Relaxed structures from a DFT study of these cases:
- the etch step (*O)(*Si)(*SiH)SiH + H2O2(g) → (*O)(*SiH)SiH(OH) + *Si(OH) (H2O2 breaking the Si-Si back bond; O inserted in one of its back bonds) on Si(100)-(2×1), with one H on each dimer atom
- the etch step H2O2(g) → H2O (near the surface, with no covalent bond to it) + O (on the site's own Si and its neighbour Si), with the surface's Si-Si parted (the first reaction of H2O2 near the Si-Si back bond of (*O)(*Si)(*SiH)SiH; O inserted in one of its back bonds) on Si(100)-(2×1), with one H on each dimer atom

They can include metastable forms and reference structures, such as a clean host or a free molecule. Learned potentials proposed many of the starting structures, and made any amorphous part.

A slab (H26O3Si56), relaxed in r2SCAN+rVV10 with the first 32 atoms held:
85
Lattice="10.8715 0 0 0 10.8715 0 0 0 25" pbc="T T F"
H 0.806 0.806 6.005
H 6.239 0.804 6
H 1.912 1.912 6.005
H 7.35 1.914 6
H 3.524 3.524 6.005
H 8.957 3.522 6
H 4.63 4.63 6.005
H 10.068 4.632 6
H 0.804 6.239 6
H 6.242 6.242 6.005
H 7.348 7.348 6.005
H 1.914 7.35 6
H 3.522 8.957 6
H 8.959 8.959 6.005
H 4.632 10.068 6
H 10.066 10.066 6.005
Si 0 0 6.928
Si 5.436 0 6.928
Si 2.718 2.718 6.928
Si 8.154 2.718 6.928
Si 0 5.436 6.928
Si 5.436 5.436 6.928
Si 2.718 8.154 6.928
Si 8.154 8.154 6.928
Si 4.077 1.359 8.287
Si 9.513 1.359 8.287
Si 1.359 4.077 8.287
Si 6.795 4.077 8.287
Si 4.077 6.795 8.287
Si 9.513 6.795 8.287
Si 1.359 9.513 8.287
Si 6.795 9.513 8.287
Si 8.128 0.024 9.641
Si 5.45 2.698 9.646
Si 10.858 2.736 9.64
Si 8.174 5.414 9.629
Si 2.698 5.457 9.645
Si 0.033 8.12 9.641
Si 5.408 8.181 9.645
Si 2.736 10.859 9.658
Si 4.079 4.087 10.933
Si 6.8 6.796 10.903
Si 9.522 9.509 10.896
Si 1.372 1.388 10.952
Si 6.777 1.352 11.079
Si 9.501 4.066 11.051
Si 1.366 6.783 11.093
Si 4.066 9.507 11.096
Si 5.466 5.433 12.229
Si 8.151 8.166 12.211
Si 0.012 10.852 12.218
Si 2.715 2.777 12.297
Si 5.41 0.011 12.499
Si 8.158 2.703 12.453
Si 10.837 5.425 12.455
Si 2.726 8.132 12.512
Si 9.542 1.221 13.678
Si 6.764 4.146 13.705
Si 4.238 6.741 13.728
Si 9.433 6.876 13.69
Si 6.867 9.441 13.706
Si 1.297 9.59 13.732
Si 3.989 1.463 13.765
Si 1.257 3.938 13.768
Si 0.4 2.114 14.939
Si 7.68 5.94 14.93
Si 6.005 7.661 14.941
Si 10.344 8.666 14.908
Si 8.632 10.349 14.93
Si 2.188 0.509 14.97
Si 5.046 3.188 14.985
O 2.004 4.746 15.01
Si 3.595 5.085 15.247
O 2.638 8.028 16.24
H 0.006 2.537 16.315
H 5.538 2.725 16.318
H 8.079 5.559 16.318
H 5.616 8.026 16.333
H 10.691 8.269 16.315
H 8.273 10.746 16.323
H 2.547 0.14 16.368
H 1.681 7.995 16.402
H 3.747 5.52 16.671
H 3.509 7.099 17.619
O 3.145 7.999 17.597

A slab (H26O3Si56), relaxed in r2SCAN+rVV10 with the first 32 atoms held:
85
Lattice="10.8715 0 0 0 10.8715 0 0 0 25" pbc="T T F"
H 0.806 0.806 6.005
H 6.239 0.804 6
H 1.912 1.912 6.005
H 7.35 1.914 6
H 3.524 3.524 6.005
H 8.957 3.522 6
H 4.63 4.63 6.005
H 10.068 4.632 6
H 0.804 6.239 6
H 6.242 6.242 6.005
H 7.348 7.348 6.005
H 1.914 7.35 6
H 3.522 8.957 6
H 8.959 8.959 6.005
H 4.632 10.068 6
H 10.066 10.066 6.005
Si 0 0 6.928
Si 5.436 0 6.928
Si 2.718 2.718 6.928
Si 8.154 2.718 6.928
Si 0 5.436 6.928
Si 5.436 5.436 6.928
Si 2.718 8.154 6.928
Si 8.154 8.154 6.928
Si 4.077 1.359 8.287
Si 9.513 1.359 8.287
Si 1.359 4.077 8.287
Si 6.795 4.077 8.287
Si 4.077 6.795 8.287
Si 9.513 6.795 8.287
Si 1.359 9.513 8.287
Si 6.795 9.513 8.287
Si 8.127 0.024 9.641
Si 5.449 2.697 9.645
Si 10.858 2.736 9.642
Si 8.174 5.414 9.629
Si 2.697 5.456 9.645
Si 0.032 8.118 9.639
Si 5.409 8.182 9.646
Si 2.736 10.862 9.659
Si 4.079 4.086 10.931
Si 6.803 6.797 10.904
Si 9.522 9.506 10.894
Si 1.373 1.391 10.956
Si 6.776 1.352 11.078
Si 9.501 4.065 11.054
Si 1.361 6.779 11.091
Si 4.069 9.513 11.096
Si 5.47 5.427 12.224
Si 8.154 8.165 12.216
Si 0.014 10.848 12.213
Si 2.719 2.78 12.305
Si 5.413 0.016 12.505
Si 8.154 2.703 12.453
Si 10.832 5.426 12.461
Si 2.725 8.133 12.497
Si 9.532 1.207 13.668
Si 6.76 4.144 13.711
Si 4.225 6.729 13.708
Si 9.435 6.882 13.702
Si 6.87 9.44 13.709
Si 1.29 9.576 13.724
Si 3.999 1.475 13.776
Si 1.254 3.939 13.772
Si 2.187 0.506 14.948
Si 0.39 2.099 14.922
Si 7.675 5.94 14.933
Si 5.99 7.656 14.928
Si 10.367 8.653 14.938
Si 8.644 10.332 14.936
Si 5.044 3.204 15.009
O 1.987 4.75 15.032
Si 3.592 5.095 15.265
H 10.858 2.501 16.303
H 5.546 2.737 16.334
H 8.064 5.563 16.324
H 5.584 8.023 16.317
H 10.74 8.263 16.329
H 8.277 10.751 16.32
H 2.533 0.132 16.355
H 3.72 5.63 16.645
H 1.413 4.39 16.939
O 2.643 3.066 17.452
H 2.155 2.239 17.581
O 1.63 4.037 17.82

A slab (H26O3Si56), relaxed in r2SCAN+rVV10 with the first 32 atoms held:
85
Lattice="10.8715 0 0 0 10.8715 0 0 0 25" pbc="T T F"
H 0.806 0.806 6.005
H 6.239 0.804 6
H 1.912 1.912 6.005
H 7.35 1.914 6
H 3.524 3.524 6.005
H 8.957 3.522 6
H 4.63 4.63 6.005
H 10.068 4.632 6
H 0.804 6.239 6
H 6.242 6.242 6.005
H 7.348 7.348 6.005
H 1.914 7.35 6
H 3.522 8.957 6
H 8.959 8.959 6.005
H 4.632 10.068 6
H 10.066 10.066 6.005
Si 0 0 6.928
Si 5.436 0 6.928
Si 2.718 2.718 6.928
Si 8.154 2.718 6.928
Si 0 5.436 6.928
Si 5.436 5.436 6.928
Si 2.718 8.154 6.928
Si 8.154 8.154 6.928
Si 4.077 1.359 8.287
Si 9.513 1.359 8.287
Si 1.359 4.077 8.287
Si 6.795 4.077 8.287
Si 4.077 6.795 8.287
Si 9.513 6.795 8.287
Si 1.359 9.513 8.287
Si 6.795 9.513 8.287
Si 2.73 0.004 9.616
Si 8.128 0.025 9.637
Si 10.851 2.745 9.646
Si 2.7 5.45 9.644
Si 0.037 8.111 9.637
Si 5.428 8.153 9.638
Si 5.453 2.708 9.65
Si 8.156 5.42 9.679
Si 1.356 1.361 10.926
Si 4.067 4.081 10.947
Si 9.51 9.488 10.881
Si 6.727 6.756 11.002
Si 4.101 9.552 10.988
Si 6.799 1.376 11.074
Si 9.537 4.085 11.101
Si 1.382 6.781 11.088
Si 8.178 8.122 12.211
Si 10.847 10.857 12.198
Si 2.75 2.688 12.258
Si 5.301 5.431 12.394
Si 2.743 8.246 12.367
Si 5.453 10.843 12.434
Si 8.142 2.747 12.48
Si 0.058 5.41 12.537
Si 9.54 1.245 13.674
Si 4.027 1.352 13.713
Si 9.456 6.85 13.722
Si 6.949 9.471 13.666
Si 1.275 9.575 13.659
Si 1.389 3.826 13.785
Si 6.7 4.141 13.775
Si 4.174 7.045 13.785
Si 2.202 0.435 14.923
Si 0.424 2.056 14.937
Si 6.077 7.747 14.931
Si 10.388 8.649 14.917
Si 8.688 10.354 14.926
O 2.365 4.427 15.009
Si 7.668 5.948 14.956
Si 5.242 2.832 15.074
H 2.557 6.075 15.052
O 3.2 6.806 15.114
H 6 2.04 16.092
Si 3.435 3.873 16.167
H 2.568 0.019 16.308
H 0.06 2.482 16.32
H 5.672 8.145 16.313
H 10.794 8.287 16.306
H 8.289 10.737 16.311
H 8.047 5.603 16.357
H 3.833 5.966 16.751
H 2.76 2.827 16.975
O 3.777 5.098 17.18

A slab (H26O3Si56), relaxed in r2SCAN+rVV10 with the first 32 atoms held:
85
Lattice="10.8715 0 0 0 10.8715 0 0 0 25" pbc="T T F"
H 0.806 0.806 6.005
H 6.239 0.804 6
H 1.912 1.912 6.005
H 7.35 1.914 6
H 3.524 3.524 6.005
H 8.957 3.522 6
H 4.63 4.63 6.005
H 10.068 4.632 6
H 0.804 6.239 6
H 6.242 6.242 6.005
H 7.348 7.348 6.005
H 1.914 7.35 6
H 3.522 8.957 6
H 8.959 8.959 6.005
H 4.632 10.068 6
H 10.066 10.066 6.005
Si 0 0 6.928
Si 5.436 0 6.928
Si 2.718 2.718 6.928
Si 8.154 2.718 6.928
Si 0 5.436 6.928
Si 5.436 5.436 6.928
Si 2.718 8.154 6.928
Si 8.154 8.154 6.928
Si 4.077 1.359 8.287
Si 9.513 1.359 8.287
Si 1.359 4.077 8.287
Si 6.795 4.077 8.287
Si 4.077 6.795 8.287
Si 9.513 6.795 8.287
Si 1.359 9.513 8.287
Si 6.795 9.513 8.287
Si 2.729 0.006 9.61
Si 8.129 0.022 9.638
Si 5.456 2.705 9.649
Si 10.852 2.748 9.645
Si 2.698 5.451 9.643
Si 0.033 8.114 9.639
Si 5.433 8.147 9.636
Si 8.157 5.42 9.688
Si 1.351 1.356 10.921
Si 4.066 4.077 10.941
Si 9.502 9.486 10.891
Si 6.714 6.746 11.017
Si 4.108 9.558 10.97
Si 6.806 1.375 11.075
Si 9.558 4.096 11.109
Si 1.381 6.789 11.086
Si 2.749 2.681 12.246
Si 8.17 8.112 12.222
Si 10.837 10.867 12.201
Si 2.737 8.273 12.34
Si 5.263 5.433 12.412
Si 5.461 10.829 12.427
Si 8.155 2.753 12.469
Si 0.085 5.42 12.558
Si 4.029 1.335 13.694
Si 9.54 1.257 13.686
Si 9.46 6.849 13.732
Si 6.925 9.442 13.684
Si 1.27 9.583 13.651
Si 1.452 3.852 13.799
Si 6.706 4.14 13.753
Si 4.087 7.052 13.804
Si 2.201 0.441 14.917
Si 0.442 2.086 14.933
O 2.889 6.936 14.941
Si 6.028 7.707 14.949
Si 10.391 8.654 14.916
Si 8.679 10.349 14.923
Si 5.325 2.752 15.048
O 2.52 4.356 14.969
Si 7.658 5.943 14.953
H 3.121 6.501 15.776
H 6.104 1.941 16.035
Si 3.565 3.856 16.111
H 2.574 0.023 16.301
H 0.087 2.491 16.328
H 5.679 8.124 16.342
H 10.798 8.305 16.309
H 8.288 10.731 16.313
H 8.027 5.582 16.356
O 3.945 5.283 16.87
H 2.886 2.965 17.094
H 4.439 5.273 17.691
